Relaxed structures from a DFT study of MeSO3H adsorbed on amorphous Si2N2O with 1.7 NH2, 3.4 OH and 3.4 NH per nm²

They can include metastable forms and reference structures, such as a clean host or a free molecule. Learned potentials proposed many of the starting structures, and made any amorphous part.

A slab (CH28N38O21SSi35), relaxed in r2SCAN+rVV10 with the first 43 atoms held:
124
Lattice="10.922 0 0 0.0679 10.7905 0 0 0 33" pbc="T T F"
H 0.708 9.594 5
H 10.115 7.177 5.79
N 0.896 10.101 5.853
H 7.609 5.787 5.981
H 4.85 7.588 6.139
H 3.106 3.447 6.18
H 0.412 4.178 6.151
H 6.426 8.573 6.28
H 3.903 5.499 6.486
H 7.761 3.693 6.649
O 9.733 1.228 6.785
H 4.053 0.94 6.923
N 7.094 8.241 6.956
Si 10.594 10.637 6.956
N 2.712 3.195 7.079
Si 4.576 6.609 7.206
Si 7.427 6.565 7.23
Si 10.137 7.73 7.165
N 9.49 9.339 7.226
N 7.232 0.273 7.261
Si 1.631 9.395 7.302
H 3.095 9.39 7.338
N 7.762 3.068 7.436
Si 1.142 3.917 7.402
H 6.286 0.528 7.525
Si 8.35 1.5 7.583
N 0.922 7.84 7.628
Si 3.59 1.934 7.909
Si 7.85 9.495 7.861
N 6.018 6.035 8.082
N 8.939 6.819 8.06
N 0.775 10.541 8.269
N 3.588 7.161 8.469
O 0.424 2.97 8.571
N 1.164 5.246 8.554
Si 1.85 6.815 8.665
O 4.874 2.335 8.835
O 2.588 1.441 9.069
Si 8.107 3.356 9.133
N 8.503 1.684 9.304
N 9.365 4.446 9.44
Si 9.002 6.091 9.548
Si 0.161 4.258 9.594
Si 1.456 0.441 9.61
N 7.656 9.658 9.608
Si 6.164 5.468 9.731
N 6.687 3.83 9.952
Si 3.831 7.174 10.187
Si 7.767 0.538 10.256
Si 5.567 2.569 10.288
O 10.336 6.612 10.288
N 2.1 7.256 10.346
O 2.448 10.034 10.271
N 7.525 6.31 10.395
O 4.798 5.893 10.499
N 0.431 1.038 10.892
N 6.265 1.109 10.963
O 4.383 8.371 11.143
Si 1.805 8.78 11.069
N 0.135 9.109 11.089
O 4.592 3.366 11.29
N 0.419 4.017 11.322
Si 7.964 9.205 11.309
N 8.796 10.725 11.537
Si 10.427 7.636 11.556
Si 10.464 10.616 11.693
Si 0.833 2.417 11.872
Si 8.013 6.41 12.039
N 8.828 7.915 11.977
N 2.454 2.229 12.32
Si 5.919 0.179 12.439
N 6.626 9.329 12.392
Si 3.683 3.373 12.599
Si 10.744 5.063 12.716
N 0.368 6.731 12.701
N 2.305 8.675 12.722
Si 3.977 8.977 12.658
N 4.309 10.681 12.747
N 8.984 5.152 12.762
O 3.182 4.819 13.107
O 10.903 2.148 13.266
N 6.88 6.452 13.301
O 10.705 10.48 13.329
Si 3.247 1.129 13.408
O 6.61 0.983 13.696
Si 6.432 8.088 13.659
O 6.737 3.705 13.763
Si 1.375 7.66 13.776
N 4.37 2.417 13.875
N 4.773 8.201 13.946
Si 7.688 5.013 13.97
N 0.618 4.562 14.149
Si 0.332 0.89 14.248
Si 6.02 2.358 14.365
H 4.248 7.444 14.38
H 10.841 9.142 14.436
N 2.021 0.678 14.506
Si 2.251 5.002 14.467
H 0.298 3.72 14.601
N 2.351 6.673 14.785
O 0.483 8.485 14.877
O 7.39 8.561 14.93
H 7.548 9.517 14.985
H 2.298 10.785 15.224
H 3.329 3.359 15.45
N 8.132 5.077 15.59
O 10.565 0.985 15.696
O 2.827 4.145 15.72
H 9.649 0.696 15.849
H 2.24 6.915 15.762
H 8.883 5.658 15.925
N 6.305 2.251 16.031
H 7.955 4.276 16.179
H 6.71 1.417 16.43
H 7.636 8.286 16.448
O 8.288 10.6 16.551
H 5.807 2.801 16.711
H 10.559 8.989 17.004
O 7.849 8.367 17.438
S 8.46 9.768 17.74
C 10.176 9.424 17.927
H 10.671 10.371 18.137
H 10.282 8.74 18.766
O 7.931 10.251 18.971

A slab (CH28N38O21SSi35), relaxed in r2SCAN+rVV10 with the first 43 atoms held:
124
Lattice="10.922 0 0 0.0679 10.7905 0 0 0 33" pbc="T T F"
H 0.708 9.594 5
H 10.115 7.177 5.79
N 0.896 10.101 5.853
H 7.609 5.787 5.981
H 4.85 7.588 6.139
H 3.106 3.447 6.18
H 0.412 4.178 6.151
H 6.426 8.573 6.28
H 3.903 5.499 6.486
H 7.761 3.693 6.649
O 9.733 1.228 6.785
H 4.053 0.94 6.923
N 7.094 8.241 6.956
Si 10.594 10.637 6.956
N 2.712 3.195 7.079
Si 4.576 6.609 7.206
Si 7.427 6.565 7.23
Si 10.137 7.73 7.165
N 9.49 9.339 7.226
N 7.232 0.273 7.261
Si 1.631 9.395 7.302
H 3.095 9.39 7.338
N 7.762 3.068 7.436
Si 1.142 3.917 7.402
H 6.286 0.528 7.525
Si 8.35 1.5 7.583
N 0.922 7.84 7.628
Si 3.59 1.934 7.909
Si 7.85 9.495 7.861
N 6.018 6.035 8.082
N 8.939 6.819 8.06
N 0.775 10.541 8.269
N 3.588 7.161 8.469
O 0.424 2.97 8.571
N 1.164 5.246 8.554
Si 1.85 6.815 8.665
O 4.874 2.335 8.835
O 2.588 1.441 9.069
Si 8.107 3.356 9.133
N 8.503 1.684 9.304
N 9.365 4.446 9.44
Si 9.002 6.091 9.548
Si 0.161 4.258 9.594
Si 1.459 0.438 9.608
N 7.649 9.659 9.615
Si 6.161 5.465 9.726
N 6.686 3.828 9.954
Si 3.834 7.176 10.191
Si 7.763 0.537 10.255
Si 5.569 2.563 10.29
O 10.336 6.605 10.293
N 2.103 7.254 10.348
O 2.45 10.034 10.274
N 7.521 6.312 10.374
O 4.793 5.888 10.495
N 0.433 1.04 10.886
N 6.264 1.106 10.969
Si 1.805 8.778 11.07
N 0.134 9.107 11.072
O 4.386 8.368 11.156
O 4.601 3.358 11.306
N 0.415 4.018 11.324
Si 7.949 9.216 11.333
N 8.797 10.732 11.537
Si 10.415 7.643 11.55
Si 10.464 10.612 11.678
Si 0.831 2.416 11.868
Si 7.988 6.415 12.015
N 8.817 7.916 11.969
N 2.449 2.236 12.339
N 6.631 9.344 12.442
Si 5.92 0.19 12.465
Si 3.682 3.377 12.604
Si 10.719 5.077 12.697
N 8.966 5.162 12.746
N 0.353 6.743 12.705
N 2.305 8.675 12.725
Si 3.982 8.982 12.673
N 4.303 10.694 12.764
O 3.158 4.826 13.094
N 6.835 6.451 13.242
O 10.902 2.143 13.265
O 10.726 10.464 13.305
Si 3.243 1.137 13.43
O 6.579 1.038 13.701
Si 6.436 8.084 13.718
Si 1.361 7.676 13.777
N 4.354 2.448 13.913
O 6.778 3.748 13.899
Si 7.69 5.092 13.989
N 4.766 8.228 13.976
Si 0.325 0.87 14.232
N 0.572 4.569 14.151
Si 6.023 2.397 14.412
Si 2.207 5.016 14.426
H 4.275 7.444 14.4
N 2.01 0.678 14.527
H 0.323 3.653 14.491
H 10.774 9.094 14.536
N 2.316 6.667 14.801
O 0.496 8.477 14.909
O 7.334 8.422 15.047
H 2.278 10.746 15.21
H 3.38 3.368 15.31
H 7.902 7.68 15.308
N 8.387 5.432 15.503
H 9.396 5.377 15.55
H 9.536 0.926 15.658
O 10.497 0.962 15.661
O 2.778 4.07 15.658
O 5.369 5.646 15.688
H 2.092 6.885 15.767
N 6.316 2.244 16.071
H 7.956 5.133 16.367
H 6.149 1.377 16.555
H 6.361 3.03 16.703
H 3.448 4.74 16.845
S 5.315 5.73 17.128
H 4.467 7.911 17.089
H 6.233 7.855 17.303
O 3.923 5.228 17.613
C 5.284 7.419 17.614
O 6.352 5.051 17.86
H 5.155 7.468 18.693

A slab (CH28N38O21SSi35), relaxed in r2SCAN+rVV10 with the first 43 atoms held:
124
Lattice="10.922 0 0 0.0679 10.7905 0 0 0 33" pbc="T T F"
H 0.708 9.594 5
H 10.115 7.177 5.79
N 0.896 10.101 5.853
H 7.609 5.787 5.981
H 4.85 7.588 6.139
H 3.106 3.447 6.18
H 0.412 4.178 6.151
H 6.426 8.573 6.28
H 3.903 5.499 6.486
H 7.761 3.693 6.649
O 9.733 1.228 6.785
H 4.053 0.94 6.923
N 7.094 8.241 6.956
Si 10.594 10.637 6.956
N 2.712 3.195 7.079
Si 4.576 6.609 7.206
Si 7.427 6.565 7.23
Si 10.137 7.73 7.165
N 9.49 9.339 7.226
N 7.232 0.273 7.261
Si 1.631 9.395 7.302
H 3.095 9.39 7.338
N 7.762 3.068 7.436
Si 1.142 3.917 7.402
H 6.286 0.528 7.525
Si 8.35 1.5 7.583
N 0.922 7.84 7.628
Si 3.59 1.934 7.909
Si 7.85 9.495 7.861
N 6.018 6.035 8.082
N 8.939 6.819 8.06
N 0.775 10.541 8.269
N 3.588 7.161 8.469
O 0.424 2.97 8.571
N 1.164 5.246 8.554
Si 1.85 6.815 8.665
O 4.874 2.335 8.835
O 2.588 1.441 9.069
Si 8.107 3.356 9.133
N 8.503 1.684 9.304
N 9.365 4.446 9.44
Si 9.002 6.091 9.548
Si 0.161 4.258 9.594
Si 1.457 0.441 9.609
N 7.65 9.656 9.612
Si 6.162 5.463 9.727
N 6.687 3.827 9.953
Si 3.831 7.167 10.186
Si 7.763 0.537 10.252
Si 5.567 2.564 10.288
O 10.331 6.607 10.302
N 2.102 7.256 10.348
O 2.448 10.03 10.267
N 7.521 6.307 10.389
O 4.793 5.882 10.494
N 0.429 1.042 10.883
N 6.263 1.106 10.96
O 4.408 8.354 11.146
Si 1.792 8.78 11.063
N 0.124 9.107 11.072
O 4.602 3.36 11.297
N 0.414 4.023 11.324
Si 7.96 9.215 11.322
N 8.796 10.732 11.532
Si 10.417 7.641 11.564
Si 10.463 10.618 11.68
Si 0.829 2.42 11.869
Si 7.992 6.412 12.033
N 8.815 7.915 11.979
N 2.451 2.223 12.314
N 6.637 9.351 12.427
Si 5.929 0.203 12.459
Si 3.678 3.367 12.597
Si 3.975 8.997 12.625
Si 10.742 5.075 12.721
N 0.361 6.749 12.718
N 2.308 8.688 12.71
N 8.971 5.165 12.776
N 4.315 10.688 12.763
O 3.174 4.812 13.09
O 10.89 2.152 13.257
N 6.847 6.466 13.284
O 10.718 10.472 13.305
Si 3.237 1.136 13.425
O 6.611 1.048 13.683
Si 6.468 8.118 13.697
Si 1.383 7.678 13.79
N 4.36 2.424 13.882
O 6.726 3.77 13.967
Si 7.697 5.075 14.01
N 4.763 8.238 13.968
Si 0.318 0.884 14.23
N 0.617 4.576 14.153
H 4.274 7.393 14.281
Si 5.999 2.37 14.42
N 1.997 0.699 14.513
Si 2.258 5.014 14.465
H 10.81 9.118 14.525
H 0.327 3.712 14.581
N 2.377 6.679 14.75
O 0.526 8.501 14.912
O 7.324 8.583 15.002
H 4.487 9.209 15.104
H 2.245 0.021 15.224
H 3.358 3.378 15.436
N 8.256 5.319 15.59
H 7.538 7.889 15.635
H 9.541 0.872 15.682
O 10.499 0.961 15.664
O 2.833 4.148 15.708
H 9.183 5.699 15.723
H 2.565 6.984 15.701
O 4.237 9.946 15.837
N 6.269 2.161 16.084
H 8.038 4.643 16.306
H 6.102 1.242 16.476
H 5.96 2.867 16.736
O 4.058 7.866 17.101
H 1.75 9.451 17.07
S 4.102 9.3 17.257
H 2.422 0.163 17.729
C 2.5 9.865 17.746
O 5.079 9.882 18.126
H 2.336 9.506 18.76

A slab (CH28N38O21SSi35), relaxed in r2SCAN+rVV10 with the first 43 atoms held:
124
Lattice="10.922 0 0 0.0679 10.7905 0 0 0 33" pbc="T T F"
H 0.708 9.594 5
H 10.115 7.177 5.79
N 0.896 10.101 5.853
H 7.609 5.787 5.981
H 4.85 7.588 6.139
H 3.106 3.447 6.18
H 0.412 4.178 6.151
H 6.426 8.573 6.28
H 3.903 5.499 6.486
H 7.761 3.693 6.649
O 9.733 1.228 6.785
H 4.053 0.94 6.923
N 7.094 8.241 6.956
Si 10.594 10.637 6.956
N 2.712 3.195 7.079
Si 4.576 6.609 7.206
Si 7.427 6.565 7.23
Si 10.137 7.73 7.165
N 9.49 9.339 7.226
N 7.232 0.273 7.261
Si 1.631 9.395 7.302
H 3.095 9.39 7.338
N 7.762 3.068 7.436
Si 1.142 3.917 7.402
H 6.286 0.528 7.525
Si 8.35 1.5 7.583
N 0.922 7.84 7.628
Si 3.59 1.934 7.909
Si 7.85 9.495 7.861
N 6.018 6.035 8.082
N 8.939 6.819 8.06
N 0.775 10.541 8.269
N 3.588 7.161 8.469
O 0.424 2.97 8.571
N 1.164 5.246 8.554
Si 1.85 6.815 8.665
O 4.874 2.335 8.835
O 2.588 1.441 9.069
Si 8.107 3.356 9.133
N 8.503 1.684 9.304
N 9.365 4.446 9.44
Si 9.002 6.091 9.548
Si 0.161 4.258 9.594
Si 1.458 0.44 9.608
N 7.651 9.658 9.615
Si 6.162 5.467 9.729
N 6.686 3.829 9.955
Si 3.833 7.179 10.19
Si 7.761 0.538 10.257
Si 5.563 2.567 10.295
O 10.337 6.616 10.281
N 2.102 7.26 10.346
O 2.451 10.036 10.273
N 7.523 6.316 10.38
O 4.797 5.895 10.499
N 0.435 1.042 10.888
N 6.261 1.105 10.972
Si 1.805 8.783 11.069
N 0.134 9.114 11.082
O 4.384 8.371 11.156
O 4.595 3.366 11.306
N 0.428 4.02 11.317
Si 7.956 9.21 11.326
Si 10.425 7.641 11.546
N 8.794 10.73 11.538
Si 10.463 10.621 11.683
Si 0.842 2.421 11.864
Si 8.008 6.41 12.02
N 8.829 7.917 11.979
N 2.456 2.234 12.339
N 6.638 9.329 12.44
Si 5.922 0.184 12.468
Si 3.689 3.377 12.621
Si 10.74 5.07 12.697
N 8.984 5.151 12.731
N 0.364 6.734 12.688
N 2.298 8.678 12.724
Si 3.97 8.981 12.672
N 4.307 10.683 12.771
O 3.175 4.819 13.133
O 10.9 2.16 13.253
N 6.879 6.451 13.269
O 10.712 10.491 13.318
Si 3.248 1.136 13.432
O 6.6 1.019 13.703
Si 6.406 8.063 13.688
Si 1.358 7.665 13.77
N 4.372 2.424 13.898
O 6.754 3.746 13.858
Si 7.722 5.048 13.983
N 4.752 8.205 13.968
Si 0.327 0.905 14.235
N 0.584 4.576 14.154
Si 6.03 2.387 14.398
H 4.249 7.428 14.395
H 10.856 9.183 14.427
N 2.008 0.679 14.523
H 0.313 3.682 14.53
Si 2.226 5.004 14.477
N 2.308 6.675 14.8
O 0.453 8.485 14.86
H 8.156 8.203 15.092
O 7.22 8.442 15.102
H 2.272 10.759 15.219
H 3.386 3.434 15.496
N 8.448 5.228 15.494
H 9.453 5.323 15.531
O 10.503 1.016 15.664
H 9.543 1.089 15.663
O 2.736 4.114 15.738
O 5.404 5.794 15.713
H 2.101 6.904 15.765
N 6.358 2.253 16.055
H 8.057 4.872 16.354
H 6.679 7.766 16.436
H 6.181 1.384 16.535
H 6.279 3.043 16.68
S 5.64 6.006 17.119
O 6.396 7.355 17.323
H 3.671 7.217 17.485
O 6.324 4.965 17.839
H 3.482 5.455 17.773
C 4.112 6.329 17.933
H 4.313 6.488 18.99

A slab (CH28N38O21SSi35), relaxed in r2SCAN+rVV10 with the first 43 atoms held:
124
Lattice="10.922 0 0 0.0679 10.7905 0 0 0 33" pbc="T T F"
H 0.708 9.594 5
H 10.115 7.177 5.79
N 0.896 10.101 5.853
H 7.609 5.787 5.981
H 4.85 7.588 6.139
H 3.106 3.447 6.18
H 0.412 4.178 6.151
H 6.426 8.573 6.28
H 3.903 5.499 6.486
H 7.761 3.693 6.649
O 9.733 1.228 6.785
H 4.053 0.94 6.923
N 7.094 8.241 6.956
Si 10.594 10.637 6.956
N 2.712 3.195 7.079
Si 4.576 6.609 7.206
Si 7.427 6.565 7.23
Si 10.137 7.73 7.165
N 9.49 9.339 7.226
N 7.232 0.273 7.261
Si 1.631 9.395 7.302
H 3.095 9.39 7.338
N 7.762 3.068 7.436
Si 1.142 3.917 7.402
H 6.286 0.528 7.525
Si 8.35 1.5 7.583
N 0.922 7.84 7.628
Si 3.59 1.934 7.909
Si 7.85 9.495 7.861
N 6.018 6.035 8.082
N 8.939 6.819 8.06
N 0.775 10.541 8.269
N 3.588 7.161 8.469
O 0.424 2.97 8.571
N 1.164 5.246 8.554
Si 1.85 6.815 8.665
O 4.874 2.335 8.835
O 2.588 1.441 9.069
Si 8.107 3.356 9.133
N 8.503 1.684 9.304
N 9.365 4.446 9.44
Si 9.002 6.091 9.548
Si 0.161 4.258 9.594
Si 1.455 0.445 9.609
N 7.648 9.662 9.613
Si 6.165 5.464 9.729
N 6.686 3.827 9.954
Si 3.83 7.167 10.186
Si 7.759 0.544 10.259
Si 5.559 2.569 10.293
O 10.331 6.616 10.29
N 2.104 7.263 10.346
O 2.452 10.032 10.27
N 7.522 6.312 10.389
O 4.797 5.891 10.499
N 0.429 1.046 10.878
N 6.253 1.107 10.973
Si 1.779 8.785 11.056
N 0.117 9.115 11.062
O 4.411 8.345 11.168
O 4.58 3.367 11.285
N 0.423 4.023 11.319
Si 7.962 9.22 11.318
N 8.793 10.737 11.539
Si 10.42 7.644 11.556
Si 10.465 10.628 11.685
Si 0.834 2.42 11.874
Si 8.01 6.42 12.029
N 8.822 7.926 11.977
N 2.455 2.207 12.328
N 6.631 9.344 12.422
Si 5.934 0.203 12.479
Si 3.682 3.357 12.605
Si 3.941 9.023 12.607
Si 10.746 5.073 12.716
N 0.37 6.744 12.694
N 2.291 8.697 12.707
N 8.979 5.175 12.766
N 4.322 10.677 12.832
O 3.188 4.807 13.109
O 10.871 2.151 13.242
N 6.872 6.494 13.287
O 10.746 10.478 13.302
Si 3.232 1.148 13.482
O 6.626 1.03 13.703
O 6.73 3.753 13.739
Si 6.516 8.127 13.709
Si 1.36 7.679 13.787
N 4.38 2.419 13.88
N 4.736 8.14 13.942
Si 7.677 5.054 13.98
H 4.321 7.202 14.026
N 0.632 4.564 14.137
Si 0.312 0.902 14.242
Si 6.037 2.406 14.37
Si 2.258 5.014 14.475
H 10.769 9.097 14.541
N 1.983 0.745 14.566
H 0.288 3.755 14.63
N 2.381 6.688 14.735
O 0.477 8.461 14.902
H 4.454 8.593 14.866
O 7.234 8.511 15.088
H 2.257 0.365 15.47
H 9.494 0.961 15.648
H 3.222 3.35 15.624
N 8.078 5.142 15.604
O 10.455 1.005 15.652
H 2.452 7.008 15.696
H 6.832 9.185 15.688
O 2.826 4.22 15.766
N 6.442 2.36 16.018
H 8.645 5.884 15.982
H 8.068 4.306 16.169
O 3.892 9.068 16.274
H 6.293 1.453 16.454
H 6.045 3.079 16.609
O 5.991 10.248 16.683
O 3.808 0.658 16.805
S 4.552 10.177 16.991
C 4.433 9.763 18.706
H 4.937 8.813 18.869
H 3.378 9.691 18.964
H 4.912 10.555 19.278

A slab (CH28N38O21SSi35), relaxed in r2SCAN+rVV10 with the first 43 atoms held:
124
Lattice="10.922 0 0 0.0679 10.7905 0 0 0 33" pbc="T T F"
H 0.708 9.594 5
H 10.115 7.177 5.79
N 0.896 10.101 5.853
H 7.609 5.787 5.981
H 4.85 7.588 6.139
H 3.106 3.447 6.18
H 0.412 4.178 6.151
H 6.426 8.573 6.28
H 3.903 5.499 6.486
H 7.761 3.693 6.649
O 9.733 1.228 6.785
H 4.053 0.94 6.923
N 7.094 8.241 6.956
Si 10.594 10.637 6.956
N 2.712 3.195 7.079
Si 4.576 6.609 7.206
Si 7.427 6.565 7.23
Si 10.137 7.73 7.165
N 9.49 9.339 7.226
N 7.232 0.273 7.261
Si 1.631 9.395 7.302
H 3.095 9.39 7.338
N 7.762 3.068 7.436
Si 1.142 3.917 7.402
H 6.286 0.528 7.525
Si 8.35 1.5 7.583
N 0.922 7.84 7.628
Si 3.59 1.934 7.909
Si 7.85 9.495 7.861
N 6.018 6.035 8.082
N 8.939 6.819 8.06
N 0.775 10.541 8.269
N 3.588 7.161 8.469
O 0.424 2.97 8.571
N 1.164 5.246 8.554
Si 1.85 6.815 8.665
O 4.874 2.335 8.835
O 2.588 1.441 9.069
Si 8.107 3.356 9.133
N 8.503 1.684 9.304
N 9.365 4.446 9.44
Si 9.002 6.091 9.548
Si 0.161 4.258 9.594
Si 1.456 0.443 9.61
N 7.649 9.659 9.61
Si 6.165 5.461 9.727
N 6.687 3.826 9.952
Si 3.829 7.154 10.185
Si 7.764 0.541 10.254
Si 5.565 2.566 10.289
O 10.328 6.614 10.299
N 2.103 7.254 10.347
O 2.45 10.024 10.263
N 7.52 6.309 10.388
O 4.79 5.872 10.491
N 0.435 1.044 10.887
N 6.261 1.107 10.96
Si 1.778 8.778 11.053
N 0.117 9.111 11.065
O 4.424 8.326 11.164
O 4.593 3.354 11.295
N 0.41 4.025 11.326
Si 7.958 9.218 11.315
N 8.794 10.733 11.534
Si 10.412 7.644 11.564
Si 10.464 10.624 11.687
Si 0.831 2.423 11.882
Si 7.994 6.419 12.033
N 8.812 7.924 11.98
N 2.451 2.223 12.338
N 6.623 9.347 12.411
Si 5.928 0.206 12.456
Si 3.685 3.361 12.606
Si 3.956 9.029 12.586
Si 10.73 5.079 12.73
N 0.362 6.752 12.708
N 2.307 8.687 12.7
N 8.96 5.181 12.788
N 4.311 10.694 12.763
O 3.195 4.818 13.092
O 10.882 2.147 13.259
N 6.838 6.501 13.278
O 10.726 10.468 13.306
Si 3.235 1.14 13.464
O 6.614 1.023 13.689
Si 6.524 8.144 13.714
O 6.74 3.743 13.804
Si 1.376 7.679 13.784
N 4.374 2.421 13.891
Si 7.647 5.08 14.006
N 4.749 8.243 13.991
N 0.634 4.577 14.143
Si 0.314 0.883 14.241
H 4.269 7.363 14.244
Si 6.031 2.383 14.389
N 1.99 0.704 14.54
Si 2.269 5.019 14.458
H 0.315 3.752 14.627
H 10.772 9.071 14.573
N 2.41 6.695 14.737
H 4.526 8.909 14.788
O 0.529 8.478 14.917
O 7.34 8.506 15.042
H 2.256 0.084 15.302
H 3.36 3.393 15.469
N 8.018 5.252 15.629
H 9.515 0.893 15.676
O 10.474 0.972 15.662
O 2.837 4.172 15.716
H 2.406 6.968 15.716
H 7.032 9.152 15.724
O 4.157 10.131 15.853
N 6.394 2.257 16.036
H 8.426 6.095 16
H 8.107 4.455 16.238
H 6.357 1.334 16.461
H 6.122 2.982 16.682
O 6.327 10.143 16.939
S 4.922 9.714 17.061
O 4.749 8.31 17.348
H 4.257 0.923 18.158
C 4.236 10.655 18.393
H 3.191 10.373 18.501
H 4.792 10.412 19.297
